Relaxed surfaces of SiGe3O8 (P32)

Miller indices refer to the conventional cell with roughly a = 9.9 Å, c = 5.6 Å. A slab's termination, or an adsorbate's site, needn't be the most stable one. Unless it was free, the lattice is the bulk crystal's, which may come from another functional.

A (02-21) slab (27 Ge, 72 O and 9 Si atoms), relaxed in r2SCAN with the first 36 atoms held:
108
Lattice="9.9393 0 0 -4.9696 14.1414 0 0 0 23.545" pbc="T T F"
O 6.275 2.27 10.429
O 3.746 9.116 10.431
O -1.276 9.388 10.365
O 1.128 2.115 10.576
O 4.306 0.506 11.218
O 6.661 7.623 11.23
Ge -1.433 4.476 11.338
Si -3.85 11.656 11.322
Ge 3.584 4.485 11.434
O 1.635 7.554 11.381
Ge 1.251 11.589 11.399
O 9.223 0.5 11.526
O -2.914 12.961 11.564
O 4.399 6.011 11.696
Ge -2.305 8.994 11.709
O 2.185 13.026 11.714
Si 0.157 1.828 11.844
Ge 5.267 1.854 11.791
O 6.855 4.762 11.816
O -0.592 5.935 11.794
Ge 2.744 8.826 11.812
O 1.934 4.722 11.939
O -0.382 11.842 11.936
O 4.612 12.025 11.865
O -3.313 10.353 12.127
Ge -1.311 13.304 12.12
O -0.832 3.077 12.16
Ge 6.058 6.282 12.164
Si 3.693 13.305 12.244
Ge 1.054 6.191 12.29
O 1.868 10.248 12.316
O 4.235 3.151 12.352
O -1.252 8.635 13.045
O 6.314 1.455 13.125
O 1.074 1.606 13.157
O 3.748 8.428 13.18
O -0.493 5.286 7.308
O 2.298 5.541 7.325
O 1.972 12.325 7.328
O 4.736 12.529 7.403
O -0.459 10.521 7.747
O 6.955 3.471 7.756
O 1.588 2.867 8.015
Ge 3.361 13.534 8.118
O 6.939 0.51 8.244
Ge 8.173 4.715 8.248
Ge 1.126 6.66 8.154
O -0.279 7.697 8.165
O 4.21 10.02 8.151
O 4.653 1.774 8.314
Ge 0.735 11.71 8.327
O 9.408 0.91 8.396
O 2.312 8.056 8.363
O -2.753 8.672 8.361
Ge 6.407 2.097 8.667
Ge 2.172 4.375 8.663
Ge -1.049 9.151 8.652
Si 4.668 11.5 8.686
O 2.242 0.238 8.828
O 4.881 7.503 8.812
Ge 3.935 0.347 8.923
Ge 0.979 1.503 8.924
Si 3.696 8.66 8.866
O 7.067 5.985 8.969
Si 6.447 7.423 9.009
O -0.372 12.935 9.057
O 3.555 12.413 9.509
O 1.18 5.556 9.57
O -1.254 3.905 9.718
O 3.564 4.012 9.749
O 5.946 11.329 9.717
O 1.248 10.895 9.812
O 6.261 6.95 13.746
O 3.698 13.714 13.79
O -1.337 13.801 13.804
O 0.902 6.463 14.034
O -3.762 12.349 14.011
O -1.356 5.063 14.096
O 4.559 4.992 14.42
Ge 4.024 3.408 14.596
Si 1.225 2.087 14.684
O 2.334 3.299 14.749
Ge -1.573 9.066 14.74
Ge 1.322 10.395 14.772
Ge 6.536 1.671 14.885
Ge 3.85 8.733 14.891
O -0.369 10.372 14.945
O 1.847 11.994 14.896
Ge -2.678 13.403 14.931
Si -0.439 6.169 14.956
O -0.162 2.683 15.198
O -3.092 9.69 15.238
O 4.386 10.343 15.196
O 4.837 2.069 15.293
Si -1.204 3.942 15.304
Ge 5.668 6.209 15.289
O 2.104 8.974 15.286
Ge 3.199 13.106 15.332
O 7.322 3.135 15.371
Ge 5.867 11.305 15.445
O 1.761 0.821 15.526
O -1.034 7.584 15.487
O 7.129 0.336 15.827
O 4.444 7.41 15.799
O -0.344 5.067 16.196
O -2.688 12.236 16.264
O 4.538 12.581 16.258
O 6.73 5.601 16.384
